Relaxed structures from a DFT study of P on In's site in InP (F-43m)

They can include metastable forms and reference structures, such as a clean host or a free molecule. Learned potentials proposed many of the starting structures, and made any amorphous part.

A periodic cell (In255P257, charge +2), relaxed in r2SCAN:
512
Lattice="0 0 23.6271 23.6271 0 0 0 23.6271 0" pbc="T T T"
P 0 0 0
In 5.941 0 0
In 11.813 0 0
In 17.686 0 0
In 8.869 2.956 0.002
In 14.757 2.956 -0.001
In 0 5.941 0
In 5.881 5.881 0.002
In 11.813 5.909 0
In 17.746 5.881 -0.002
In 14.777 8.85 0.002
In 2.955 8.87 0.002
In 8.85 8.85 -0.001
In 20.671 8.87 -0.002
In 0 11.814 0
In 5.908 11.814 0
In 11.813 11.814 0
In 17.718 11.814 0
In 2.955 14.758 -0.002
In 8.849 14.778 0.002
In 14.777 14.777 -0.001
In 20.671 14.758 0.002
In 0 17.687 0
In 5.881 17.746 -0.002
In 11.813 17.719 0
In 17.746 17.746 0.003
In 8.869 20.672 -0.002
In 14.757 20.672 0.002
In 2.928 2.929 0.063
In 20.698 20.699 0.064
P 22.324 1.303 1.303
P 1.302 22.324 1.303
P 4.451 1.474 1.473
P 10.339 1.477 1.477
P 16.234 1.479 1.479
P 7.383 4.429 1.472
P 13.289 4.431 1.478
P 19.249 4.378 1.469
P 1.474 4.452 1.473
P 4.428 7.384 1.472
P 10.335 7.383 1.475
P 16.265 7.362 1.472
P 22.148 7.393 1.479
P 1.477 10.34 1.477
P 7.382 10.336 1.475
P 13.295 10.331 1.474
P 19.196 10.338 1.478
P 4.43 13.29 1.477
P 10.331 13.296 1.474
P 16.244 13.292 1.475
P 22.15 13.287 1.477
P 1.478 16.235 1.479
P 13.291 16.245 1.475
P 19.198 16.244 1.473
P 7.362 16.265 1.472
P 4.377 19.249 1.469
P 10.337 19.196 1.478
P 16.243 19.199 1.473
P 22.153 19.175 1.474
P 7.392 22.149 1.479
P 13.287 22.15 1.477
P 19.175 22.153 1.474
In 2.928 0.065 2.928
In 0.064 2.929 2.928
In 17.725 2.945 2.945
In 20.682 5.902 2.945
In 2.944 17.725 2.945
In 5.902 20.683 2.945
In 23.563 20.699 2.929
In 20.698 23.563 2.929
In 8.869 0.002 2.956
In 14.757 -0.002 2.956
In 5.924 2.967 2.967
In 11.814 2.956 2.956
In 2.967 5.924 2.967
In 8.861 5.91 2.954
In 14.772 5.903 2.951
In 0.001 8.87 2.956
In 5.91 8.862 2.954
In 11.815 8.86 2.952
In 17.724 8.855 2.951
In 2.955 11.814 2.956
In 8.859 11.815 2.952
In 14.767 11.812 2.952
In 20.671 11.813 2.956
In -0.002 14.758 2.956
In 5.903 14.773 2.951
In 11.811 14.767 2.952
In 17.716 14.766 2.954
In 8.854 17.724 2.951
In 14.765 17.717 2.954
In 20.659 17.703 2.967
In 11.813 20.672 2.956
In 17.702 20.66 2.967
P 7.383 1.473 4.428
P 13.289 1.478 4.431
P 19.249 1.469 4.378
P 4.431 4.432 4.432
P 10.333 4.429 4.429
P 16.256 4.422 4.422
P 22.158 4.378 4.378
P 1.472 7.383 4.428
P 7.383 7.384 4.429
P 13.294 7.38 4.426
P 19.205 7.371 4.422
P 4.428 10.334 4.429
P 10.337 10.337 4.428
P 16.247 10.333 4.426
P 22.149 10.338 4.431
P 1.477 13.289 4.431
P 7.379 13.295 4.426
P 13.289 13.29 4.428
P 19.198 13.293 4.429
P 10.332 16.248 4.426
P 16.243 16.243 4.43
P 22.154 16.244 4.429
P 4.422 16.257 4.422
P 1.469 19.249 4.378
P 7.37 19.205 4.422
P 13.293 19.198 4.429
P 19.195 19.195 4.432
P 10.337 22.15 4.431
P 4.377 22.158 4.378
P 16.243 22.155 4.429
P 1.473 1.474 4.452
P 22.153 22.153 4.452
In 0 0 5.941
In 5.881 0.003 5.881
In 11.813 0 5.909
In 20.682 2.945 5.902
In 2.966 2.967 5.924
In 8.861 2.954 5.91
In 14.772 2.951 5.903
In 0.002 5.881 5.881
In 5.912 5.913 5.913
In 11.815 5.906 5.905
In 17.723 5.904 5.904
In 2.953 8.861 5.91
In 8.862 8.862 5.908
In 14.768 8.859 5.906
In 20.675 8.855 5.903
In 0 11.814 5.908
In 5.905 11.816 5.905
In 11.813 11.814 5.907
In 17.721 11.812 5.906
In 2.951 14.773 5.903
In 8.858 14.768 5.906
In 14.764 14.765 5.908
In 20.673 14.766 5.91
In 5.904 17.723 5.904
In 11.811 17.722 5.906
In 17.714 17.714 5.913
In 23.624 17.746 5.881
In 2.944 20.683 5.902
In 8.854 20.676 5.903
In 14.765 20.673 5.91
In 20.66 20.66 5.924
In 17.746 23.625 5.881
P 4.428 1.473 7.383
P 10.335 1.475 7.383
P 16.265 1.472 7.362
P 22.148 1.479 7.393
P 1.472 4.429 7.383
P 7.383 4.43 7.384
P 13.294 4.426 7.379
P 19.205 4.422 7.371
P 4.429 7.384 7.384
P 10.338 7.382 7.382
P 16.247 7.38 7.38
P 22.154 7.362 7.362
P 1.475 10.336 7.383
P 7.382 10.338 7.382
P 13.291 10.336 7.382
P 19.201 10.333 7.379
P 4.426 13.295 7.379
P 10.335 13.292 7.382
P 16.245 13.289 7.382
P 22.151 13.292 7.383
P 7.379 16.248 7.38
P 13.289 16.245 7.382
P 19.197 16.243 7.384
P 1.472 16.265 7.362
P 4.422 19.205 7.371
P 10.332 19.201 7.379
P 16.243 19.198 7.384
P 22.154 19.199 7.383
P 1.478 22.148 7.393
P 7.362 22.155 7.362
P 13.291 22.152 7.383
P 19.198 22.155 7.383
In 8.849 -0.001 8.85
In 14.777 0.001 8.85
In -0.002 8.85 8.85
In 0.001 14.777 8.85
In 2.955 0.002 8.87
In 20.671 -0.002 8.87
In 0.001 2.956 8.87
In 5.91 2.954 8.861
In 11.815 2.952 8.86
In 17.724 2.951 8.855
In 2.953 5.91 8.861
In 8.862 5.908 8.862
In 14.768 5.905 8.859
In 20.675 5.903 8.855
In 5.907 8.862 8.862
In 11.814 8.86 8.86
In 17.721 8.859 8.859
In 2.952 11.815 8.86
In 8.86 11.814 8.86
In 14.767 11.813 8.86
In 20.674 11.812 8.86
In 5.905 14.768 8.859
In 11.812 14.767 8.86
In 17.719 14.765 8.862
In 2.951 17.724 8.855
In 8.858 17.722 8.859
In 14.764 17.719 8.862
In 20.673 17.717 8.861
In -0.002 20.671 8.87
In 5.903 20.676 8.855
In 11.811 20.675 8.86
In 17.716 20.673 8.861
P 1.477 1.477 10.34
P 7.382 1.475 10.335
P 13.295 1.474 10.331
P 19.196 1.478 10.338
P 4.429 4.429 10.333
P 10.337 4.428 10.337
P 16.247 4.426 10.333
P 22.149 4.431 10.338
P 1.475 7.383 10.335
P 7.382 7.382 10.338
P 13.291 7.382 10.336
P 19.201 7.38 10.333
P 4.427 10.338 10.337
P 10.336 10.337 10.336
P 16.245 10.336 10.336
P 22.153 10.332 10.331
P 1.473 13.296 10.331
P 7.381 13.292 10.336
P 13.29 13.291 10.336
P 19.199 13.29 10.337
P 4.426 16.248 10.333
P 10.335 16.246 10.336
P 16.245 16.245 10.338
P 22.151 16.245 10.336
P 1.477 19.196 10.338
P 7.379 19.201 10.333
P 13.289 19.2 10.337
P 19.198 19.198 10.334
P 4.43 22.15 10.338
P 10.331 22.154 10.331
P 16.244 22.152 10.336
P 22.15 22.15 10.34
In 0 0 11.814
In 5.908 0 11.813
In 11.813 0 11.814
In 17.718 0 11.814
In 2.955 2.956 11.814
In 8.859 2.952 11.815
In 14.767 2.952 11.812
In 20.671 2.956 11.813
In 0 5.909 11.813
In 5.905 5.906 11.815
In 11.813 5.907 11.814
In 17.721 5.906 11.812
In 2.952 8.86 11.815
In 8.86 8.86 11.814
In 14.767 8.86 11.813
In 20.675 8.86 11.812
In -0.001 11.814 11.814
In 5.906 11.814 11.814
In 11.813 11.814 11.814
In 17.72 11.814 11.814
In 2.952 14.767 11.812
In 8.86 14.767 11.813
In 14.767 14.767 11.815
In 20.674 14.767 11.815
In 0 17.719 11.814
In 5.905 17.722 11.812
In 11.813 17.721 11.814
In 17.721 17.722 11.816
In 2.955 20.672 11.813
In 8.86 20.675 11.812
In 14.767 20.675 11.815
In 20.671 20.672 11.814
P 4.431 1.478 13.289
P 10.331 1.474 13.296
P 16.244 1.475 13.292
P 22.15 1.477 13.287
P 1.477 4.431 13.289
P 7.379 4.427 13.294
P 13.29 4.428 13.29
P 19.198 4.429 13.293
P 4.426 7.38 13.294
P 10.335 7.382 13.291
P 16.245 7.382 13.289
P 22.152 7.383 13.291
P 1.473 10.332 13.296
P 7.381 10.336 13.291
P 13.29 10.337 13.291
P 19.199 10.337 13.29
P 4.427 13.29 13.29
P 10.336 13.291 13.291
P 16.245 13.292 13.292
P 22.153 13.296 13.296
P 1.475 16.245 13.292
P 7.382 16.245 13.289
P 13.291 16.246 13.292
P 19.201 16.248 13.295
P 4.428 19.199 13.293
P 10.337 19.2 13.29
P 16.247 19.201 13.295
P 22.149 19.196 13.289
P 19.196 22.15 13.289
P 1.477 22.15 13.287
P 7.382 22.152 13.291
P 13.295 22.154 13.296
In 2.955 -0.001 14.757
In 8.85 0.001 14.777
In 14.777 -0.001 14.777
In 20.671 0.002 14.757
In -0.002 2.956 14.757
In 5.903 2.952 14.772
In 11.812 2.952 14.767
In 17.717 2.954 14.766
In 2.951 5.904 14.772
In 8.859 5.906 14.768
In 14.765 5.908 14.765
In 20.673 5.91 14.766
In 0.001 8.85 14.777
In 5.905 8.859 14.768
In 11.812 8.86 14.767
In 17.719 8.862 14.765
In 2.952 11.812 14.767
In 8.86 11.813 14.767
In 14.767 11.814 14.767
In 20.675 11.815 14.767
In -0.002 14.778 14.777
In 5.907 14.765 14.765
In 11.814 14.767 14.767
In 17.721 14.768 14.768
In 2.953 17.717 14.766
In 8.862 17.72 14.765
In 14.768 17.722 14.768
In 20.675 17.724 14.773
In 0.001 20.672 14.757
In 5.91 20.674 14.766
In 11.815 20.675 14.767
In 17.724 20.676 14.773
P 1.479 1.479 16.234
P 13.291 1.475 16.244
P 19.198 1.473 16.244
P 10.333 4.427 16.248
P 16.243 4.43 16.243
P 22.154 4.429 16.244
P 7.38 7.38 16.247
P 13.289 7.382 16.245
P 19.197 7.384 16.243
P 4.426 10.333 16.247
P 10.335 10.336 16.246
P 16.245 10.338 16.245
P 22.152 10.336 16.244
P 1.475 13.292 16.244
P 7.382 13.289 16.245
P 13.291 13.292 16.246
P 19.201 13.295 16.248
P 4.429 16.244 16.243
P 10.338 16.245 16.245
P 16.247 16.248 16.248
P 1.472 19.199 16.244
P 7.383 19.198 16.243
P 13.294 19.201 16.248
P 22.148 22.149 16.235
P 4.428 22.155 16.244
P 10.335 22.152 16.244
P 7.362 1.473 16.265
P 4.422 4.423 16.256
P 1.472 7.363 16.265
P 22.154 16.265 16.265
P 19.205 19.205 16.256
P 16.265 22.155 16.265
In 0 0 17.686
In 5.881 -0.002 17.746
In 11.813 0 17.719
In 17.746 0.002 17.746
In 2.945 2.945 17.725
In 8.855 2.952 17.724
In 14.766 2.954 17.717
In 20.66 2.967 17.703
In 5.904 5.905 17.723
In 11.812 5.906 17.722
In 17.714 5.913 17.714
In 23.624 5.882 17.746
In 2.951 8.855 17.724
In 8.859 8.859 17.722
In 14.765 8.862 17.72
In 20.673 8.862 17.717
In 0 11.814 17.719
In 5.905 11.812 17.722
In 11.813 11.814 17.72
In 17.721 11.815 17.722
In 2.953 14.766 17.717
In 8.862 14.765 17.72
In 14.768 14.768 17.722
In 20.675 14.773 17.724
In 0.002 17.746 17.746
In 5.912 17.715 17.714
In 11.815 17.722 17.722
In 17.723 17.723 17.723
In 2.967 20.66 17.703
In 8.861 20.674 17.717
In 14.772 20.676 17.724
In 20.682 20.683 17.725
P 4.378 1.47 19.248
P 10.338 1.478 19.196
P 16.244 1.473 19.199
P 22.153 1.474 19.175
P 1.469 4.379 19.249
P 7.371 4.423 19.205
P 13.293 4.429 19.198
P 19.195 4.432 19.195
P 4.422 7.372 19.205
P 10.333 7.38 19.201
P 16.243 7.384 19.198
P 22.154 7.384 19.199
P 1.477 10.338 19.196
P 7.379 10.333 19.201
P 13.29 10.337 19.2
P 19.198 10.334 19.198
P 4.428 13.294 19.198
P 10.337 13.29 19.199
P 16.247 13.295 19.201
P 22.149 13.29 19.196
P 1.472 16.244 19.199
P 7.383 16.244 19.198
P 13.294 16.248 19.201
P 19.205 16.256 19.205
P 4.431 19.196 19.195
P 10.333 19.199 19.198
P 16.256 19.205 19.205
P 22.158 19.249 19.249
P 13.289 22.15 19.196
P 1.474 22.154 19.175
P 7.383 22.155 19.199
P 19.249 22.158 19.249
In 8.869 -0.001 20.671
In 14.757 0.002 20.672
In 20.699 0.065 20.699
In 5.902 2.945 20.682
In 23.563 2.929 20.699
In 11.813 2.956 20.672
In 17.703 2.967 20.66
In 2.945 5.903 20.682
In 8.855 5.904 20.676
In 14.765 5.91 20.674
In 20.66 5.924 20.66
In -0.002 8.87 20.671
In 5.903 8.855 20.676
In 11.812 8.86 20.675
In 17.717 8.861 20.674
In 2.955 11.813 20.672
In 8.86 11.812 20.675
In 14.767 11.815 20.675
In 20.671 11.814 20.672
In 0.001 14.758 20.672
In 5.91 14.766 20.673
In 11.815 14.767 20.675
In 17.723 14.773 20.676
In 2.967 17.703 20.66
In 8.861 17.717 20.673
In 14.772 17.724 20.676
In 20.682 17.725 20.682
In 0.064 20.699 20.699
In 5.924 20.661 20.66
In 11.814 20.672 20.672
In 17.724 20.683 20.682
In 2.928 23.564 20.699
P 7.392 1.479 22.148
P 10.338 4.431 22.15
P 1.479 7.393 22.148
P 4.431 10.338 22.15
P 19.196 13.289 22.15
P 22.148 16.235 22.149
P 13.289 19.196 22.15
P 16.234 22.148 22.149
P 13.287 1.477 22.15
P 19.175 1.474 22.153
P 4.378 4.379 22.158
P 16.244 4.428 22.155
P 22.153 4.452 22.153
P 7.362 7.363 22.155
P 13.291 7.383 22.152
P 19.198 7.383 22.155
P 10.331 10.332 22.154
P 16.244 10.336 22.152
P 22.15 10.34 22.15
P 1.477 13.288 22.15
P 7.382 13.292 22.152
P 13.295 13.296 22.154
P 4.428 16.244 22.155
P 10.335 16.245 22.152
P 16.265 16.265 22.155
P 1.473 19.176 22.153
P 7.383 19.199 22.155
P 19.248 19.249 22.158
P 4.451 22.154 22.153
P 10.339 22.15 22.15
P 1.303 1.304 22.324
P 22.324 22.324 22.324
In 20.699 2.929 23.563
In 2.928 20.699 23.563

A periodic cell (In255P257, charge +1, net moment 1 μB), relaxed in r2SCAN:
512
Lattice="0 0 23.6271 23.6271 0 0 0 23.6271 0" pbc="T T T"
In 11.811 0 0
In 2.9 2.902 0.046
In 8.862 2.952 0.001
In 5.874 5.874 0
In 11.81 5.908 -0.001
In 8.847 8.848 -0.002
In 2.952 8.866 0
In 14.77 8.856 -0.001
In 0 11.816 0
In 5.907 11.814 0
In 11.816 11.811 -0.002
In 17.719 11.817 -0.001
In 2.955 14.765 0.002
In 8.862 14.765 0
In 14.779 14.78 -0.002
In 20.675 14.765 0.001
In 0.003 17.711 0.003
In 5.91 17.717 0.003
In 11.813 17.72 0
In 17.752 17.752 0
In 2.959 20.668 0.023
In 8.862 20.672 0.002
In 14.761 20.674 0
In 20.724 20.727 0.045
In 5.917 23.624 0.003
P 22.255 1.372 1.266
P 4.426 1.458 1.483
P 10.336 1.476 1.478
P 16.235 1.481 1.475
P 1.467 4.445 1.467
P 7.377 4.424 1.474
P 13.287 4.431 1.476
P 19.218 4.409 1.466
P 4.425 7.38 1.472
P 10.333 7.381 1.475
P 16.252 7.375 1.474
P 22.146 7.391 1.475
P 1.476 10.34 1.476
P 7.381 10.334 1.475
P 13.294 10.333 1.475
P 19.196 10.34 1.476
P 4.431 13.29 1.478
P 10.339 13.288 1.476
P 16.246 13.294 1.475
P 22.151 13.291 1.478
P 1.48 16.242 1.481
P 7.386 16.241 1.479
P 13.293 16.246 1.475
P 19.204 16.251 1.474
P 4.436 19.191 1.489
P 10.337 19.196 1.478
P 16.247 19.202 1.472
P 22.169 19.202 1.483
P 7.385 22.146 1.481
P 1.458 22.172 1.455
P 13.287 22.151 1.476
P 19.182 22.16 1.467
In 0.045 2.903 2.9
In 17.728 2.945 2.944
In 20.681 5.899 2.944
In 20.724 23.582 2.9
In 8.862 -0.001 2.956
In 14.761 0 2.953
In 5.906 2.952 2.955
In 11.812 2.954 2.954
In 2.959 5.913 2.959
In 8.856 5.905 2.951
In 14.771 5.902 2.951
In 0 8.866 2.953
In 5.906 8.857 2.951
In 11.814 8.857 2.951
In 17.725 8.856 2.951
In 2.955 11.814 2.955
In 8.863 11.809 2.952
In 14.77 11.813 2.951
In 20.673 11.815 2.954
In 0.001 14.765 2.955
In 5.911 14.762 2.956
In 11.818 14.764 2.952
In 17.722 14.771 2.951
In 2.961 17.71 2.961
In 8.865 17.716 2.956
In 14.769 17.721 2.951
In 20.676 17.722 2.954
In 0.024 20.67 2.957
In 5.917 20.666 2.961
In 11.813 20.672 2.955
In 17.714 20.668 2.959
In 2.959 23.604 2.959
P 1.483 1.458 4.425
P 7.38 1.474 4.428
P 13.289 1.477 4.429
P 19.253 1.464 4.371
P 4.428 4.427 4.428
P 10.333 4.429 4.427
P 16.254 4.422 4.422
P 22.163 4.373 4.371
P 1.471 7.38 4.425
P 7.381 7.382 4.428
P 13.294 7.379 4.426
P 19.205 7.372 4.422
P 4.428 10.332 4.428
P 10.339 10.333 4.429
P 16.248 10.333 4.426
P 22.15 10.338 4.429
P 1.478 13.29 4.431
P 7.386 13.285 4.431
P 13.294 13.288 4.429
P 19.198 13.294 4.427
P 4.436 16.237 4.436
P 10.342 16.241 4.431
P 16.246 16.246 4.428
P 22.153 16.247 4.428
P 1.489 19.192 4.435
P 7.39 19.191 4.436
P 13.295 19.199 4.428
P 19.2 19.199 4.428
P 4.436 22.138 4.436
P 10.337 22.149 4.432
P 22.169 22.144 4.425
P 16.247 22.155 4.425
In 11.813 0 5.907
In 17.752 0 5.875
In 20.685 2.942 5.894
In 2.954 2.951 5.905
In 8.859 2.953 5.906
In 14.772 2.951 5.902
In -0.001 5.874 5.875
In 5.907 5.906 5.907
In 11.814 5.904 5.904
In 17.724 5.903 5.902
In 2.951 8.857 5.906
In 8.861 8.858 5.906
In 14.769 8.858 5.904
In 20.676 8.854 5.902
In 0 11.814 5.907
In 5.907 11.809 5.907
In 11.816 11.811 5.906
In 17.723 11.813 5.904
In 2.956 14.762 5.911
In 8.863 14.763 5.908
In 14.769 14.766 5.907
In 20.674 14.769 5.905
In 0.003 17.717 5.91
In 5.912 17.715 5.912
In 11.818 17.72 5.908
In 17.721 17.72 5.907
In 2.961 20.666 5.917
In 8.865 20.671 5.912
In 14.769 20.676 5.906
In 20.676 20.673 5.905
In 0.003 23.624 5.916
In 5.91 23.624 5.91
P 4.428 1.474 7.38
P 10.335 1.476 7.382
P 16.266 1.471 7.359
P 22.153 1.474 7.383
P 1.474 4.423 7.376
P 7.382 4.428 7.382
P 13.294 4.426 7.378
P 19.207 4.42 7.367
P 4.428 7.381 7.381
P 10.338 7.38 7.382
P 16.248 7.379 7.378
P 22.156 7.361 7.359
P 1.475 10.334 7.381
P 7.384 10.333 7.384
P 13.293 10.334 7.382
P 19.201 10.333 7.378
P 4.431 13.285 7.387
P 10.34 13.287 7.385
P 16.247 13.289 7.382
P 22.151 13.292 7.382
P 1.479 16.241 7.386
P 7.387 16.239 7.388
P 13.294 16.243 7.384
P 19.199 16.245 7.382
P 4.436 19.191 7.39
P 10.342 19.196 7.387
P 16.246 19.199 7.381
P 22.153 19.199 7.38
P 1.48 22.147 7.385
P 7.386 22.148 7.386
P 13.293 22.152 7.381
P 19.204 22.153 7.376
In 14.779 0.002 8.848
In 23.625 8.848 8.847
In 2.955 -0.001 8.862
In 8.862 0 8.862
In 20.675 -0.001 8.862
In 0.001 2.952 8.862
In 5.905 2.953 8.859
In 11.814 2.953 8.858
In 17.725 2.951 8.851
In 2.951 5.905 8.856
In 8.86 5.905 8.86
In 14.768 5.906 8.856
In 20.676 5.902 8.851
In 5.906 8.858 8.861
In 11.814 8.859 8.859
In 17.721 8.859 8.856
In 2.952 11.809 8.863
In 8.861 11.811 8.861
In 14.768 11.813 8.859
In 20.674 11.813 8.857
In 0 14.765 8.862
In 5.908 14.763 8.864
In 11.816 14.766 8.861
In 17.722 14.767 8.86
In 2.956 17.716 8.865
In 8.863 17.719 8.864
In 14.769 17.721 8.861
In 20.674 17.722 8.859
In 0.001 20.672 8.862
In 5.911 20.671 8.865
In 11.818 20.675 8.863
In 17.722 20.676 8.856
P 1.477 1.476 10.336
P 7.382 1.476 10.335
P 13.295 1.474 10.329
P 19.198 1.476 10.334
P 4.427 4.429 10.333
P 10.336 4.427 10.336
P 16.247 4.426 10.329
P 22.15 4.429 10.334
P 1.475 7.381 10.333
P 7.382 7.38 10.338
P 13.291 7.381 10.334
P 19.201 7.38 10.329
P 4.429 10.333 10.339
P 10.337 10.334 10.337
P 16.246 10.336 10.334
P 22.153 10.332 10.329
P 1.476 13.288 10.339
P 7.384 13.287 10.34
P 13.293 13.29 10.338
P 19.2 13.291 10.336
P 4.431 16.241 10.342
P 10.34 16.242 10.34
P 16.247 16.245 10.338
P 22.151 16.245 10.335
P 1.478 19.196 10.337
P 7.386 19.196 10.342
P 13.294 19.198 10.339
P 19.198 19.2 10.333
P 4.431 22.149 10.337
P 22.151 22.15 10.336
P 10.339 22.151 10.339
P 16.246 22.152 10.333
In 0 0 11.811
In 5.907 0 11.813
In 11.816 0.002 11.816
In 17.719 0.001 11.81
In 2.953 2.954 11.812
In 8.857 2.953 11.814
In 14.765 2.954 11.808
In 20.672 2.955 11.81
In -0.001 5.908 11.81
In 5.904 5.904 11.815
In 11.811 5.907 11.811
In 17.72 5.907 11.807
In 2.951 8.857 11.815
In 8.859 8.859 11.814
In 14.766 8.861 11.811
In 20.673 8.862 11.808
In -0.002 11.811 11.816
In 5.906 11.811 11.816
In 11.813 11.813 11.814
In 17.72 11.816 11.811
In 2.952 14.764 11.818
In 8.861 14.766 11.816
In 14.768 14.768 11.814
In 20.674 14.77 11.814
In 0 17.72 11.813
In 5.907 17.72 11.818
In 11.816 17.721 11.816
In 17.723 17.723 11.815
In 2.955 20.672 11.813
In 8.863 20.675 11.818
In 14.77 20.676 11.815
In 20.673 20.674 11.812
P 4.429 1.477 13.289
P 10.329 1.474 13.295
P 16.241 1.476 13.286
P 22.149 1.478 13.286
P 1.476 4.431 13.287
P 7.378 4.426 13.294
P 13.287 4.428 13.287
P 19.195 4.432 13.287
P 4.426 7.379 13.294
P 10.334 7.381 13.291
P 16.243 7.384 13.286
P 22.151 7.386 13.286
P 1.475 10.333 13.294
P 7.382 10.334 13.293
P 13.29 10.337 13.29
P 19.199 10.34 13.287
P 4.429 13.288 13.294
P 10.337 13.29 13.293
P 16.246 13.293 13.291
P 22.153 13.298 13.295
P 1.475 16.246 13.293
P 7.384 16.243 13.294
P 13.293 16.245 13.293
P 19.201 16.249 13.294
P 4.428 19.199 13.295
P 10.339 19.198 13.294
P 16.248 19.201 13.294
P 22.15 19.198 13.289
P 1.476 22.151 13.287
P 7.381 22.152 13.293
P 13.294 22.152 13.294
P 19.196 22.151 13.287
In 2.952 0 14.761
In 8.847 0.002 14.779
In 14.77 0.001 14.771
In 20.669 0.003 14.758
In 5.902 2.951 14.773
In 11.807 2.954 14.765
In 17.712 2.958 14.758
In 23.623 2.957 14.758
In 2.95 5.902 14.771
In 8.856 5.906 14.768
In 14.761 5.91 14.761
In 20.669 5.915 14.758
In -0.001 8.856 14.771
In 5.903 8.858 14.769
In 11.81 8.861 14.766
In 17.717 8.866 14.761
In 2.951 11.813 14.77
In 8.859 11.813 14.768
In 14.766 11.817 14.766
In 20.673 11.82 14.765
In 5.906 14.766 14.77
In 11.814 14.768 14.768
In 17.721 14.771 14.768
In 23.625 14.78 14.779
In 2.951 17.721 14.77
In 8.861 17.721 14.77
In 14.769 17.723 14.769
In 20.676 17.725 14.773
In 0 20.674 14.761
In 5.906 20.676 14.77
In 11.814 20.676 14.77
In 17.725 20.676 14.771
P 1.475 1.481 16.236
P 13.286 1.476 16.241
P 19.189 1.478 16.234
P 10.328 4.427 16.247
P 16.238 4.433 16.238
P 22.149 4.437 16.234
P 7.378 7.379 16.248
P 13.286 7.384 16.243
P 19.194 7.389 16.238
P 4.426 10.333 16.248
P 10.334 10.336 16.246
P 16.243 10.341 16.243
P 22.151 10.341 16.241
P 1.475 13.295 16.246
P 7.382 13.289 16.247
P 13.291 13.293 16.246
P 19.201 13.298 16.247
P 4.428 16.246 16.246
P 10.338 16.245 16.247
P 16.248 16.249 16.248
P 1.471 19.202 16.247
P 7.381 19.199 16.246
P 13.294 19.201 16.248
P 4.425 22.156 16.247
P 10.333 22.152 16.246
P 22.146 22.152 16.236
P 7.359 1.471 16.266
P 4.421 4.422 16.255
P 1.473 7.375 16.253
P 22.156 16.268 16.266
P 19.205 19.205 16.255
P 16.252 22.153 16.252
In 11.81 0.001 17.719
In 17.727 0.006 17.727
In 23.62 0.007 17.695
In 2.943 2.945 17.728
In 8.85 2.951 17.725
In 14.758 2.958 17.712
In 20.652 2.975 17.692
In 5.901 5.903 17.724
In 11.806 5.907 17.72
In 17.709 5.918 17.709
In 23.621 5.899 17.728
In 2.95 8.856 17.725
In 8.856 8.859 17.722
In 14.761 8.866 17.717
In 20.669 8.869 17.712
In -0.001 11.817 17.719
In 5.904 11.813 17.723
In 11.811 11.816 17.72
In 17.72 11.82 17.72
In 2.951 14.771 17.722
In 8.86 14.767 17.722
In 14.768 14.771 17.722
In 20.676 14.776 17.725
In 5.907 17.72 17.721
In 11.814 17.723 17.723
In 17.724 17.725 17.724
In 2.958 20.668 17.714
In 8.856 20.676 17.722
In 14.771 20.676 17.725
In 20.681 20.683 17.728
In 5.874 0 17.753
In -0.001 17.752 17.753
P 10.334 1.477 19.198
P 16.234 1.478 19.19
P 22.137 1.49 19.161
P 1.465 4.408 19.219
P 7.367 4.42 19.207
P 13.286 4.432 19.195
P 19.187 4.44 19.187
P 4.421 7.372 19.205
P 10.328 7.38 19.201
P 16.238 7.389 19.194
P 22.149 7.393 19.19
P 1.476 10.34 19.196
P 7.378 10.333 19.201
P 13.287 10.34 19.199
P 19.195 10.34 19.196
P 4.427 13.294 19.198
P 10.336 13.291 19.2
P 16.247 13.298 19.201
P 22.15 13.293 19.198
P 7.382 16.245 19.199
P 13.294 16.249 19.201
P 1.474 16.251 19.204
P 19.207 16.26 19.207
P 4.428 19.199 19.2
P 10.333 19.2 19.198
P 16.254 19.205 19.205
P 1.467 22.16 19.182
P 7.377 22.153 19.204
P 13.287 22.151 19.196
P 19.218 22.161 19.218
P 4.371 1.464 19.254
P 22.163 19.256 19.254
In 8.862 -0.001 20.675
In 14.758 0.003 20.67
In 20.664 0.067 20.665
In 5.893 2.942 20.685
In 11.81 2.955 20.672
In 17.692 2.975 20.652
In 23.56 2.961 20.666
In 2.943 5.899 20.682
In 8.85 5.902 20.676
In 14.758 5.915 20.669
In 20.652 5.935 20.652
In 5.902 8.854 20.676
In 11.807 8.862 20.673
In 17.712 8.869 20.669
In 23.623 8.869 20.67
In 2.953 11.815 20.673
In 8.857 11.813 20.675
In 14.765 11.82 20.673
In 20.672 11.817 20.672
In 0.001 14.766 20.675
In 5.905 14.769 20.674
In 11.814 14.769 20.675
In 17.725 14.776 20.676
In 2.954 17.722 20.676
In 8.858 17.722 20.674
In 14.772 17.725 20.676
In 20.685 17.734 20.685
In 0.045 20.727 20.724
In 5.906 20.672 20.675
In 11.812 20.673 20.673
In 17.728 20.683 20.682
In 2.9 23.581 20.725
P 13.286 1.478 22.149
P 19.161 1.49 22.137
P 16.234 4.438 22.149
P 22.137 4.466 22.137
P 1.475 7.392 22.146
P 19.189 7.393 22.149
P 4.429 10.338 22.15
P 22.149 10.341 22.149
P 13.289 19.198 22.15
P 16.235 22.152 22.146
P 7.383 1.474 22.153
P 4.371 4.373 22.163
P 10.334 4.429 22.151
P 7.359 7.361 22.156
P 13.286 7.387 22.151
P 10.329 10.332 22.153
P 16.241 10.341 22.151
P 1.477 13.291 22.152
P 7.382 13.292 22.151
P 13.295 13.298 22.153
P 19.198 13.293 22.151
P 4.428 16.247 22.154
P 10.335 16.245 22.151
P 22.153 16.244 22.153
P 16.266 16.268 22.156
P 1.483 19.202 22.169
P 7.38 19.199 22.154
P 19.253 19.256 22.163
P 4.426 22.144 22.169
P 10.336 22.149 22.151
P 1.265 1.369 22.258
P 22.255 22.361 22.255
In 17.695 0.007 23.62
P 23.577 0.048 23.58
In 14.758 2.958 23.624
In 20.664 2.963 23.561
In 17.727 5.9 23.621
In 23.62 5.932 23.62
In 20.669 8.869 23.624
